Relaxed surfaces of In2SeS (P3m1)

Miller indices refer to the conventional cell with roughly a = 4.1 Å, c = 9.5 Å. A slab's termination, or an adsorbate's site, needn't be the most stable one. Unless it was free, the lattice is the bulk crystal's, which may come from another functional.

A (0001) slab (4 In, 2 S and 2 Se atoms), relaxed in r2SCAN+rVV10 with the first 4 atoms held:
8
Lattice="4.01 0 0 -2.005 3.4728 0 0 0 28.772" pbc="T T F"
In 0 2.315 11.109
Se 0 0 12.355
In 0 0 16.417
S 0 2.315 17.955
In 0 0 7.165
S 0 2.315 8.712
In 0 2.315 20.352
Se 0 0 21.597

A (10-14) slab (14 In, 7 S and 7 Se atoms), relaxed in r2SCAN+rVV10 with the first 12 atoms held:
28
Lattice="4.01 0 0 0 16.6875 0 0 0 30.2023" pbc="T T F"
In 2.005 7.981 12.943
S 2.005 10.76 12.94
In 0 14.982 13.015
Se 2.005 16.636 13.41
In 0 5.09 14.868
S 0 7.869 14.865
In 2.005 12.091 14.939
Se 0 13.745 15.335
In 2.005 2.199 16.792
S 2.005 4.979 16.789
In 0 9.2 16.864
Se 2.005 10.854 17.259
In 0 1.675 8.101
In 2.005 13.922 9.069
S 2.005 16.639 9.134
In 0 10.898 10.985
S 0 13.632 11.049
In 2.005 1.352 11.146
Se 0 2.937 11.099
In 0 16.216 17.303
In 2.005 6.297 18.792
S 0 2.237 18.855
S 2.005 15.435 19.037
Se 0 7.94 19.208
In 2.005 0.718 20.374
In 0 3.537 20.946
Se 2.005 5.166 21.262
Se 0 1.223 22.183

A (10-13) slab (14 In, 7 S and 7 Se atoms), relaxed in r2SCAN+rVV10 with the first 15 atoms held:
28
Lattice="4.01 0 0 2.005 13.9302 0 0 0 32.0495" pbc="T T F"
In 2.005 8.695 11.781
In 2.005 13.041 13.19
Se 2.005 0.804 13.353
S 4.01 8.85 13.699
In 4.01 6.097 14.086
In 4.01 10.444 15.495
Se 2.005 12.137 15.658
S 2.005 6.253 16.005
In 2.005 3.5 16.391
In 2.005 7.847 17.8
Se 4.01 9.539 17.964
S 4.01 3.655 18.31
In 4.01 0.903 18.696
In 4.01 5.249 20.106
Se 2.005 6.942 20.269
In 4.01 1.706 7.855
S 2.005 0.157 9.107
In 4.01 11.384 9.448
Se 4.01 3.386 10.571
In 2.005 1.832 10.904
S 2.005 11.412 11.437
In 4.01 12.261 19.598
S 2.005 1.219 20.727
S 2.005 11.722 21.41
In 2.005 13.865 22.465
In 2.005 2.806 22.611
Se 4.01 4.467 22.698
Se 2.005 0.703 24.172
